Relaxed structures from a DFT study of Cd on Si's site in SiGe (F-43m)

They can include metastable forms and reference structures, such as a clean host or a free molecule. Learned potentials proposed many of the starting structures, and made any amorphous part.

A periodic cell (CdGe128Si127), relaxed in HSE06:
256
Lattice="-11.1025 11.1025 11.1025 11.1025 -11.1025 11.1025 11.1025 11.1025 -11.1025" pbc="T T T"
Si 6.949 9.708 -6.947
Si 12.49 9.704 -6.944
Ge 11.106 8.311 -5.559
Ge 8.356 11.098 -5.58
Ge 5.561 13.88 -5.561
Ge 13.879 5.546 -5.535
Si 4.156 4.169 -4.157
Si 9.71 4.163 -4.153
Si 15.275 4.161 -4.151
Si 6.94 6.939 -4.165
Si 12.489 6.938 -4.154
Si 9.722 9.708 -4.174
Si 6.983 12.494 -4.207
Ge 2.771 2.78 -2.768
Ge 8.317 2.778 -2.765
Ge 13.882 2.775 -2.767
Ge 11.102 5.549 -2.77
Ge 5.548 5.559 -2.772
Ge 8.335 8.324 -2.781
Ge 5.615 11.1 -2.84
Ge 5.551 16.647 -2.776
Ge 2.772 19.414 -2.767
Si 4.248 12.49 -1.472
Si 4.145 1.389 -1.37
Si 9.707 1.388 -1.382
Si 15.273 1.388 -1.382
Si 1.388 4.174 -1.383
Si 6.932 4.169 -1.381
Si 12.49 4.162 -1.383
Si 9.717 6.939 -1.385
Si 15.263 6.939 -1.385
Si 4.161 6.956 -1.386
Si 1.4 9.74 -1.402
Si 6.951 9.718 -1.397
Si 4.154 18.015 -1.378
Si 1.387 20.807 -1.383
Ge 2.911 11.098 -0.137
Ge 2.767 -0.007 0.009
Ge 8.319 -0.003 0.004
Ge 13.879 0.002 0.002
Ge 19.436 -0.004 0.005
Ge 0.008 2.782 0.009
Ge 5.543 2.78 0.005
Ge 11.1 2.774 0.002
Ge 16.661 2.779 0.004
Ge 2.774 5.567 0.002
Ge 8.329 5.551 0.001
Ge 13.877 5.551 0.002
Ge 5.566 8.333 -0.001
Ge 11.104 8.328 0.001
Ge 0.011 8.368 0.012
Ge 8.335 11.104 -0.004
Ge 5.567 13.872 -0.008
Ge 2.764 16.612 0.012
Ge 0.001 19.414 0.002
Si 9.714 -1.386 1.387
Si 15.266 -1.387 1.389
Si 1.387 1.388 1.388
Si 6.931 1.388 1.388
Si 12.49 1.388 1.388
Si 18.049 1.388 1.388
Si -1.383 4.174 1.389
Si 4.158 4.174 1.388
Si 9.714 4.163 1.389
Si 15.266 4.162 1.387
Si 6.947 6.941 1.389
Si 12.49 6.939 1.388
Si 1.387 6.96 1.388
Si -1.403 9.74 1.401
Si 4.176 9.741 1.375
Si 9.718 9.716 1.388
Cd 1.388 12.491 1.389
Si 6.951 12.491 1.388
Si 4.177 15.241 1.402
Si 1.387 18.021 1.388
Si -1.383 20.807 1.388
Ge 8.329 -2.775 2.775
Ge 13.877 -2.775 2.774
Ge 0.008 -0.007 2.768
Ge 5.543 -0.004 2.772
Ge 11.1 0.002 2.775
Ge 16.661 -0.003 2.773
Ge -2.769 2.78 2.772
Ge 2.767 2.782 2.768
Ge 8.319 2.779 2.773
Ge 13.879 2.774 2.775
Ge 0.001 5.567 2.775
Ge 5.542 5.567 2.772
Ge 11.102 5.551 2.774
Ge 16.651 5.551 2.775
Ge 8.332 8.329 2.776
Ge 2.764 8.369 2.765
Ge 5.566 11.109 2.784
Ge 0.011 16.612 2.765
Ge -2.768 19.414 2.772
Ge 2.774 19.414 2.775
Ge -0.138 11.098 2.911
Ge 2.911 13.883 2.912
Si -1.37 1.39 4.146
Si 4.145 1.386 4.146
Si 9.717 -4.163 4.161
Si 6.932 -1.394 4.157
Si 12.49 -1.386 4.16
Si 9.707 1.388 4.158
Si 15.273 1.388 4.158
Si -4.158 4.169 4.157
Si 1.387 4.174 4.159
Si 6.928 4.171 4.156
Si 12.489 4.162 4.16
Si 9.717 6.94 4.161
Si 15.263 6.939 4.161
Si -1.387 6.956 4.162
Si 4.153 6.966 4.154
Si 1.374 9.741 4.177
Si 6.949 9.716 4.168
Si -1.473 12.49 4.249
Si 4.248 12.492 4.249
Si 1.401 15.241 4.178
Si -1.379 18.015 4.154
Si 4.161 18.025 4.162
Ge 5.548 -2.783 5.549
Ge 11.102 -2.773 5.546
Ge 16.659 -2.779 5.542
Ge 2.771 -0.004 5.544
Ge 8.316 -0.002 5.541
Ge 13.882 0.001 5.543
Ge 0.004 2.78 5.544
Ge 5.522 2.781 5.522
Ge 11.098 2.775 5.543
Ge 13.878 5.549 5.546
Ge -2.773 5.559 5.549
Ge 2.772 5.567 5.543
Ge 8.321 5.555 5.542
Ge 11.103 8.327 5.549
Ge 8.336 -5.548 5.557
Ge -0.002 8.333 5.567
Ge 5.551 8.334 5.552
Ge -2.841 11.1 5.616
Ge 2.783 11.109 5.567
Ge 8.337 11.101 5.562
Ge -5.562 13.88 5.562
Ge -0.009 13.872 5.567
Ge 5.616 13.882 5.617
Ge -2.776 16.647 5.552
Si 6.94 -4.163 6.941
Si 12.489 -4.162 6.931
Si 4.156 -1.394 6.933
Si 9.709 -1.387 6.928
Si 15.275 -1.385 6.927
Si 1.387 1.388 6.932
Si 6.895 1.384 6.895
Si 12.49 1.388 6.927
Si -1.382 4.169 6.933
Si 4.155 4.171 6.929
Si 9.705 4.161 6.927
Si 15.27 4.163 6.929
Si -4.165 6.939 6.941
Si 1.388 6.941 6.948
Si 6.937 6.939 6.938
Si 12.491 6.937 6.931
Si 4.168 9.716 6.95
Si 9.721 9.709 6.946
Si 9.722 -6.932 6.95
Si -6.948 9.708 6.95
Si -1.398 9.718 6.952
Si -4.208 12.494 6.983
Si 1.387 12.491 6.952
Si 6.983 12.487 6.984
Ge 5.556 -5.548 8.336
Ge 11.106 -5.535 8.335
Ge 2.774 -2.775 8.33
Ge 8.326 -2.769 8.327
Ge 13.879 -2.77 8.311
Ge 0.003 -0.003 8.319
Ge 5.54 -0.002 8.317
Ge 11.094 0.006 8.311
Ge -2.766 2.778 8.317
Ge 2.772 2.779 8.319
Ge 8.262 2.779 8.263
Ge 13.886 2.769 8.311
Ge 11.101 5.545 8.312
Ge 0 5.551 8.33
Ge 5.542 5.555 8.322
Ge -2.782 8.324 8.336
Ge 2.776 8.329 8.333
Ge 8.329 8.319 8.33
Ge -0.005 11.104 8.336
Ge 5.561 11.101 8.338
Ge 8.356 -8.322 8.357
Ge -5.581 11.098 8.356
Si 9.629 1.388 9.63
Si 9.732 -9.716 9.733
Si 6.949 -6.932 9.723
Si 9.724 -4.137 9.724
Si 1.386 -1.386 9.715
Si 6.928 -1.387 9.71
Si -1.382 1.388 9.708
Si 4.157 1.388 9.708
Si 12.478 4.138 9.702
Si -4.153 4.163 9.71
Si 1.388 4.162 9.715
Si 6.926 4.161 9.705
Si -1.386 6.939 9.717
Si 4.161 6.94 9.717
Si 9.716 6.922 9.717
Si -4.175 9.708 9.723
Si 1.387 9.717 9.719
Si 6.945 9.709 9.722
Ge 10.965 2.78 10.966
Ge 8.335 -5.535 11.106
Ge 5.545 -2.773 11.102
Ge 2.774 0.002 11.101
Ge 8.31 0.006 11.095
Ge 0.001 2.774 11.101
Ge 5.542 2.775 11.098
Ge -2.771 5.549 11.102
Ge 8.311 5.545 11.101
Ge 2.773 5.551 11.103
Ge -5.56 8.311 11.106
Ge 0 8.328 11.105
Ge 5.548 8.327 11.104
Si 6.93 -4.162 12.49
Si 4.159 -1.386 12.491
Si 1.387 1.388 12.491
Si 6.926 1.388 12.491
Si 9.701 4.138 12.479
Si -1.384 4.162 12.491
Si 4.159 4.162 12.49
Si -4.155 6.938 12.49
Si 1.387 6.939 12.491
Si 6.93 6.937 12.492
Si -6.945 9.704 12.491
Ge 2.773 -2.775 13.878
Ge 8.31 -2.77 13.88
Ge 0.001 0.002 13.88
Ge 5.542 0.001 13.883
Ge -2.768 2.775 13.883
Ge 2.774 2.774 13.88
Ge 8.31 2.769 13.887
Ge -5.536 5.546 13.88
Ge 5.545 5.549 13.879
Ge 0.001 5.551 13.878
Si 1.389 -1.387 15.267
Si 6.926 -1.385 15.276
Si -1.382 1.388 15.274
Si 4.157 1.388 15.274
Si -4.151 4.161 15.276
Si 1.386 4.162 15.267
Si 6.928 4.163 15.271
Si 4.161 6.939 15.264
Ge 5.542 -2.779 16.66
Ge 2.772 -0.003 16.662
Ge 0.003 2.779 16.662
Ge 2.774 5.551 16.651
Si 1.387 1.388 18.049
Ge 0.004 -0.004 19.437

A periodic cell (CdGe128Si127, charge -1, net moment 1 μB), relaxed in HSE06:
256
Lattice="-11.1025 11.1025 11.1025 11.1025 -11.1025 11.1025 11.1025 11.1025 -11.1025" pbc="T T T"
Ge 8.328 8.327 -8.326
Si 9.717 6.938 -6.94
Si 6.941 9.715 -6.942
Ge 8.345 11.103 -5.57
Ge 5.554 13.876 -5.552
Ge 13.875 5.589 -5.512
Ge 11.104 8.328 -5.548
Si 15.269 4.169 -4.162
Si 6.941 6.937 -4.165
Si 4.169 9.708 -4.165
Si 9.716 9.716 -4.166
Si 6.966 12.488 -4.19
Si 4.162 15.263 -4.162
Si 12.492 6.966 -4.136
Ge 2.772 2.777 -2.774
Ge 8.326 2.776 -2.777
Ge 5.552 5.548 -2.777
Ge 11.102 5.551 -2.777
Ge 8.33 8.325 -2.777
Ge 5.59 11.105 -2.814
Ge 2.789 13.863 -2.774
Ge 8.325 13.878 -2.775
Ge 5.55 16.651 -2.773
Si 4.151 1.39 -1.376
Si 1.388 4.167 -1.387
Si 6.941 4.161 -1.389
Si 12.49 4.162 -1.391
Si 4.167 6.937 -1.393
Si 9.716 6.936 -1.389
Si 6.94 9.711 -1.393
Si 4.204 12.457 -1.425
Si 9.71 12.489 -1.387
Si 1.407 15.282 -1.404
Si 6.931 15.259 -1.381
Si 4.162 18.04 -1.384
Ge 2.829 11.048 -0.12
Ge 2.769 -0.001 0.005
Ge 8.327 0.002 -0.001
Ge 19.428 0 -0.002
Ge 0.002 2.779 0.003
Ge 5.55 2.778 0.001
Ge 11.105 2.773 -0.003
Ge 16.652 2.774 -0.002
Ge 8.335 5.543 0
Ge 2.775 5.556 0
Ge 13.875 5.55 -0.001
Ge 0.003 8.342 0.003
Ge 5.565 8.313 0.003
Ge 11.1 8.328 0.001
Ge 8.321 11.102 0
Ge 5.535 13.875 0.004
Ge 2.789 16.652 0.016
Ge 0.001 19.428 0.002
Si 4.163 9.715 1.346
Si 4.162 -1.389 1.389
Si 9.725 -1.376 1.386
Si 15.261 -1.383 1.388
Si 1.388 1.389 1.389
Si 6.938 1.389 1.387
Si 12.49 1.387 1.386
Si 18.041 1.388 1.387
Si -1.388 4.167 1.389
Si 4.163 4.168 1.388
Si 9.72 4.158 1.387
Si 15.254 4.152 1.386
Si 1.386 6.946 1.386
Si 6.95 6.927 1.384
Si 12.488 6.939 1.387
Si 9.71 9.715 1.388
Cd 1.414 12.462 1.415
Si 6.931 12.492 1.386
Si -1.404 15.282 1.408
Si 4.203 15.303 1.421
Si 1.389 18.04 1.39
Ge 2.779 -2.778 2.779
Ge 8.345 -2.757 2.775
Ge 13.877 -2.776 2.775
Ge 0.005 -0.001 2.77
Ge 5.551 0.001 2.775
Ge 11.107 0.005 2.777
Ge 16.653 0.001 2.775
Ge -2.775 2.777 2.773
Ge 2.774 2.779 2.774
Ge 8.325 2.777 2.776
Ge 13.872 2.77 2.777
Ge 16.634 5.532 2.775
Ge -0.001 5.556 2.776
Ge 5.547 5.559 2.776
Ge 11.1 5.552 2.776
Ge 8.318 8.331 2.776
Ge 2.762 8.356 2.763
Ge -0.121 11.048 2.83
Ge 5.521 11.116 2.763
Ge 11.098 11.104 2.774
Ge -2.774 13.863 2.79
Ge 8.321 13.878 2.776
Ge 2.829 13.997 2.83
Ge 0.015 16.652 2.79
Si 4.169 -4.162 4.17
Si 9.716 -4.161 4.163
Si 1.388 -1.389 4.163
Si 6.941 -1.385 4.163
Si 12.491 -1.388 4.165
Si -1.377 1.39 4.152
Si 4.158 1.388 4.159
Si 9.714 1.39 4.164
Si 15.265 1.387 4.165
Si 1.387 4.168 4.163
Si 6.935 4.167 4.162
Si 12.488 4.164 4.164
Si 18.039 4.161 4.163
Si -1.394 6.937 4.168
Si 9.71 6.942 4.162
Si 15.262 6.936 4.163
Si 4.15 6.957 4.151
Si -4.166 9.708 4.17
Si 1.345 9.715 4.164
Si 6.921 9.727 4.151
Si -1.425 12.457 4.204
Si 4.163 12.533 4.164
Si 9.71 12.491 4.163
Si -4.163 15.263 4.163
Si 1.42 15.303 4.204
Ge 16.655 -2.778 5.547
Ge 5.543 2.778 5.544
Ge 2.775 5.559 5.548
Ge 5.544 8.333 5.545
Ge 11.1 8.334 5.544
Ge 2.762 11.116 5.522
Ge 8.318 11.102 5.548
Ge 0.003 13.875 5.536
Ge 8.33 -5.55 5.553
Ge 5.553 -2.771 5.554
Ge 11.103 -2.779 5.55
Ge 2.774 0.001 5.551
Ge 8.328 0 5.551
Ge 13.881 -0.004 5.553
Ge 0 2.778 5.55
Ge 11.104 2.774 5.553
Ge -2.778 5.548 5.553
Ge 13.878 5.55 5.551
Ge 8.326 5.552 5.553
Ge 0.002 8.313 5.566
Ge -2.815 11.105 5.591
Ge -5.553 13.876 5.554
Ge 5.565 13.875 5.566
Ge -2.774 16.651 5.551
Si 9.716 -6.938 6.942
Si 6.941 -4.161 6.942
Si 12.492 -4.191 6.912
Si 4.162 -1.385 6.942
Si 9.717 -1.387 6.94
Si 1.386 1.389 6.939
Si 6.926 1.385 6.926
Si 12.492 1.386 6.941
Si -1.389 4.161 6.942
Si 4.161 4.167 6.936
Si 9.716 4.161 6.942
Si -4.166 6.937 6.942
Si 6.935 6.943 6.935
Si 12.492 6.951 6.927
Si -6.943 9.715 6.942
Si -1.394 9.711 6.941
Si 4.15 9.727 6.921
Si 9.71 9.716 6.936
Si 1.386 12.492 6.932
Si -1.382 15.259 6.932
Si 1.383 6.927 6.951
Si -4.191 12.488 6.967
Si 6.951 12.494 6.951
Ge 8.335 -8.327 8.336
Ge 5.552 -5.55 8.33
Ge 11.102 -5.55 8.327
Ge 2.774 -2.757 8.346
Ge 8.329 -2.775 8.33
Ge 13.875 -2.815 8.289
Ge -0.002 0.002 8.328
Ge 5.55 0 8.329
Ge 11.117 -0.014 8.329
Ge 2.775 2.777 8.326
Ge 8.311 2.769 8.312
Ge -0.001 5.543 8.335
Ge 5.552 5.552 8.326
Ge 11.108 5.566 8.312
Ge -8.327 8.327 8.329
Ge -2.778 8.325 8.33
Ge 2.775 8.331 8.319
Ge 8.326 8.326 8.326
Ge -5.571 11.103 8.346
Ge -0.001 11.102 8.322
Ge 5.547 11.102 8.319
Ge 11.1 11.103 8.326
Ge 2.775 13.878 8.322
Si 9.72 -9.714 9.721
Si 6.942 -6.938 9.717
Si 4.162 -4.161 9.717
Si 9.721 -4.156 9.722
Si 1.385 -1.376 9.726
Si 6.939 -1.387 9.718
Si 12.523 -1.429 9.678
Si 4.163 1.39 9.714
Si 9.698 1.368 9.698
Si 1.386 4.158 9.721
Si 6.941 4.161 9.717
Si -1.39 6.936 9.717
Si 4.161 6.942 9.711
Si 9.717 6.936 9.717
Si -4.167 9.716 9.717
Si 1.387 9.715 9.71
Si 6.935 9.716 9.711
Si 12.488 9.714 9.714
Si -1.388 12.489 9.711
Si 4.163 12.491 9.71
Ge 10.986 2.891 10.987
Ge 8.326 -5.55 11.103
Ge 5.549 -2.779 11.104
Ge 2.776 0.005 11.108
Ge 8.328 -0.014 11.118
Ge -0.004 2.773 11.106
Ge 5.552 2.774 11.104
Ge -2.778 5.551 11.102
Ge 2.775 5.552 11.101
Ge 8.312 5.566 11.109
Ge -5.549 8.328 11.104
Ge 0 8.328 11.1
Ge 5.543 8.334 11.1
Ge 2.774 11.104 11.099
Si 6.911 -4.191 12.493
Si 4.164 -1.388 12.492
Si 9.677 -1.429 12.523
Si 1.386 1.387 12.491
Si 6.94 1.386 12.493
Si -1.392 4.162 12.491
Si 4.163 4.164 12.488
Si 1.386 6.939 12.489
Si -4.137 6.966 12.493
Si 6.926 6.951 12.493
Si 9.714 9.714 12.488
Ge 2.774 -2.776 13.877
Ge 8.288 -2.815 13.876
Ge 5.552 -0.004 13.882
Ge 2.776 2.77 13.873
Ge 5.55 5.55 13.879
Ge -5.513 5.589 13.876
Ge -0.002 5.55 13.876
Si 1.387 -1.383 15.261
Si 4.164 1.387 15.266
Si -4.163 4.169 15.27
Si 1.385 4.152 15.254
Si 4.163 6.936 15.263
Ge 2.774 5.532 16.635
Ge 5.546 -2.778 16.656
Ge 2.774 0.001 16.654
Ge -0.003 2.774 16.653
Si 1.386 1.388 18.041
Si 4.162 4.161 18.039

A periodic cell (CdGe128Si127, charge -2), relaxed in HSE06:
256
Lattice="-11.1025 11.1025 11.1025 11.1025 -11.1025 11.1025 11.1025 11.1025 -11.1025" pbc="T T T"
Si 6.943 9.712 -6.942
Si 12.492 9.71 -6.94
Ge 5.552 8.326 -5.553
Ge 11.102 8.322 -5.552
Ge 8.342 11.103 -5.567
Ge 13.869 5.579 -5.523
Ge 5.549 13.878 -5.546
Si 15.27 4.168 -4.165
Si 6.943 6.935 -4.168
Si 4.168 9.71 -4.161
Si 9.717 9.712 -4.168
Si 6.961 12.486 -4.186
Si 4.153 15.256 -4.151
Si 12.494 6.962 -4.141
Ge 2.774 2.777 -2.775
Ge 5.552 5.549 -2.776
Ge 11.102 5.55 -2.78
Ge 8.328 8.326 -2.776
Ge 5.579 11.111 -2.804
Ge 2.769 13.872 -2.751
Ge 8.322 13.878 -2.774
Ge 5.546 16.649 -2.771
Ge 2.775 19.425 -2.774
Si 4.152 1.388 -1.377
Si 1.389 4.168 -1.387
Si 6.943 4.16 -1.39
Si 12.492 4.163 -1.392
Si 4.168 6.941 -1.392
Si 9.717 6.935 -1.39
Si 1.426 9.695 -1.408
Si 6.936 9.71 -1.392
Si 4.183 12.451 -1.407
Si 9.709 12.488 -1.387
Si 6.926 15.256 -1.377
Si 4.153 18.029 -1.377
Si 1.385 20.813 -1.387
Ge 2.842 11.036 -0.067
Ge 2.77 -0.003 0.005
Ge 8.327 0.001 -0.001
Ge 13.873 0.005 -0.003
Ge 19.429 -0.002 0.001
Ge 0.004 2.779 0.005
Ge 5.55 2.777 0.001
Ge 11.107 2.771 -0.003
Ge 16.653 2.775 -0.001
Ge 8.342 5.535 0.001
Ge 2.775 5.559 0
Ge 13.877 5.551 -0.001
Ge 5.579 8.299 0.009
Ge 11.1 8.327 0.001
Ge 0.005 8.351 0.006
Ge 8.319 11.102 0
Ge 5.526 13.872 0.006
Ge 2.769 16.63 0.006
Ge -0.001 19.422 0
Si 4.183 9.695 1.349
Si 9.725 -1.377 1.388
Si 15.255 -1.377 1.388
Si 1.387 1.388 1.388
Si 6.939 1.388 1.388
Si 12.49 1.388 1.388
Si 18.041 1.388 1.388
Si -1.388 4.168 1.39
Si 4.162 4.168 1.386
Si 9.725 4.153 1.388
Si 15.255 4.153 1.388
Si 6.961 6.917 1.383
Si 12.49 6.939 1.388
Si 1.387 6.95 1.388
Si -1.408 9.695 1.427
Si 9.709 9.716 1.386
Cd 1.387 12.49 1.388
Si 6.927 12.49 1.388
Si 4.183 15.286 1.427
Si 1.387 18.03 1.388
Si -1.388 20.813 1.386
Ge 8.342 -2.76 2.775
Ge 13.877 -2.775 2.778
Ge 0.004 -0.003 2.771
Ge 5.55 -0.002 2.775
Ge 11.107 0.005 2.779
Ge 16.653 0.001 2.778
Ge -2.776 2.777 2.775
Ge 2.77 2.779 2.771
Ge 8.327 2.775 2.778
Ge 13.873 2.771 2.779
Ge 16.637 5.535 2.775
Ge -0.001 5.559 2.776
Ge 5.549 5.556 2.776
Ge 11.103 5.551 2.778
Ge 8.322 8.328 2.776
Ge 2.769 8.351 2.77
Ge -0.067 11.036 2.842
Ge 5.526 11.108 2.77
Ge -2.752 13.872 2.77
Ge 2.842 13.945 2.843
Ge 8.318 13.878 2.776
Ge 0.005 16.63 2.77
Ge -2.775 19.425 2.776
Ge 2.775 19.422 2.776
Si 4.168 -4.166 4.169
Si 9.717 -4.159 4.166
Si 6.943 -1.385 4.166
Si 12.492 -1.387 4.168
Si -1.378 1.388 4.153
Si 4.152 1.388 4.153
Si 9.715 1.39 4.168
Si 15.265 1.386 4.168
Si 1.385 4.168 4.163
Si 6.934 4.166 4.161
Si 12.488 4.163 4.168
Si 18.037 4.161 4.166
Si -1.393 6.941 4.168
Si 9.712 6.944 4.161
Si 15.263 6.935 4.166
Si 4.153 6.952 4.153
Si -4.162 9.71 4.168
Si 1.348 9.695 4.183
Si 6.926 9.725 4.153
Si -1.408 12.451 4.184
Si 4.183 12.529 4.184
Si 9.709 12.492 4.163
Si -4.152 15.256 4.153
Si 1.426 15.286 4.184
Si -1.378 18.029 4.153
Ge 5.534 2.775 5.535
Ge 8.325 5.552 5.55
Ge 5.546 8.332 5.547
Ge 11.102 8.343 5.535
Ge 2.769 11.108 5.527
Ge 0.005 13.872 5.527
Ge -2.772 16.649 5.547
Ge 8.328 -5.55 5.553
Ge 5.552 -2.774 5.553
Ge 11.102 -2.774 5.556
Ge 2.774 -0.002 5.551
Ge 8.328 0 5.556
Ge 13.878 0 5.559
Ge 0 2.777 5.551
Ge 11.102 2.776 5.559
Ge -2.777 5.549 5.553
Ge 13.877 5.55 5.556
Ge 2.775 5.556 5.55
Ge -5.554 8.326 5.553
Ge 0.008 8.299 5.58
Ge -2.804 11.111 5.58
Ge 8.322 11.103 5.55
Ge -5.547 13.878 5.55
Ge 5.579 13.869 5.58
Si 9.717 -6.937 6.944
Si 6.943 -4.159 6.944
Si 12.494 -4.186 6.917
Si 4.165 -1.385 6.944
Si 1.387 1.388 6.939
Si 6.916 1.392 6.917
Si -1.391 4.161 6.944
Si 4.16 4.166 6.935
Si 9.709 4.168 6.941
Si -4.168 6.935 6.944
Si 6.934 6.943 6.935
Si 12.485 6.962 6.917
Si -6.943 9.712 6.944
Si -1.393 9.71 6.937
Si 4.153 9.725 6.927
Si 9.712 9.718 6.935
Si 1.387 12.49 6.928
Si -1.378 15.256 6.927
Si 9.724 -1.378 6.952
Si 12.49 1.388 6.951
Si 1.383 6.917 6.962
Si -4.187 12.486 6.962
Si 6.961 12.495 6.962
Ge 8.342 -8.327 8.343
Ge 5.552 -5.55 8.329
Ge 11.102 -5.547 8.328
Ge 2.775 -2.76 8.343
Ge 8.331 -2.771 8.332
Ge 13.869 -2.804 8.299
Ge -0.002 0.001 8.328
Ge 5.555 0 8.328
Ge 2.777 2.775 8.328
Ge 8.298 2.767 8.299
Ge 0 5.535 8.343
Ge 5.549 5.552 8.326
Ge 11.111 5.579 8.299
Ge -2.777 8.326 8.329
Ge 2.775 8.328 8.323
Ge 8.325 8.329 8.326
Ge -5.568 11.103 8.343
Ge -0.001 11.102 8.319
Ge 5.549 11.103 8.323
Ge -2.775 13.878 8.323
Ge 2.775 13.878 8.319
Ge 11.108 0.006 8.351
Si 9.725 -9.715 9.725
Si 6.943 -6.937 9.718
Si 4.165 -4.159 9.718
Si 9.725 -4.151 9.725
Si 1.387 -1.377 9.725
Si 6.951 -1.378 9.725
Si 4.168 1.39 9.716
Si 9.694 1.427 9.695
Si 1.387 4.153 9.725
Si 6.941 4.168 9.71
Si 12.451 4.183 9.695
Si -1.391 6.934 9.718
Si 4.16 6.944 9.713
Si 9.709 6.937 9.71
Si -4.169 9.712 9.718
Si 1.385 9.715 9.71
Si 6.934 9.718 9.713
Si -1.388 12.488 9.71
Si 4.162 12.492 9.71
Ge 11.035 2.842 11.036
Ge 8.328 -5.547 11.103
Ge 5.555 -2.774 11.103
Ge 2.778 0.005 11.108
Ge 8.35 0.006 11.109
Ge -0.004 2.771 11.108
Ge 5.558 2.776 11.103
Ge -2.781 5.55 11.103
Ge 2.777 5.551 11.104
Ge 8.298 5.579 11.112
Ge -5.553 8.322 11.103
Ge 0 8.327 11.101
Ge 5.535 8.343 11.103
Si 6.916 -4.186 12.495
Si 4.168 -1.387 12.492
Si 1.387 1.388 12.491
Si 6.95 1.388 12.491
Si -1.393 4.163 12.492
Si 4.168 4.163 12.489
Si 9.694 4.183 12.452
Si 1.387 6.939 12.491
Si -4.141 6.962 12.495
Si 6.916 6.962 12.486
Si -6.941 9.71 12.493
Ge 2.777 -2.775 13.878
Ge 8.298 -2.804 13.87
Ge -0.004 0.005 13.873
Ge 5.558 0 13.879
Ge 2.778 2.771 13.873
Ge 5.555 5.55 13.878
Ge -5.524 5.579 13.87
Ge -0.002 5.551 13.878
Si 1.387 -1.377 15.256
Si 4.168 1.386 15.265
Si -4.166 4.168 15.271
Si 1.387 4.153 15.256
Si 4.165 6.935 15.263
Ge 2.775 5.535 16.638
Ge 2.777 0.001 16.654
Ge -0.002 2.775 16.654
Si 1.387 1.388 18.042
Si 4.165 4.16 18.037
Ge 0 -0.002 19.43
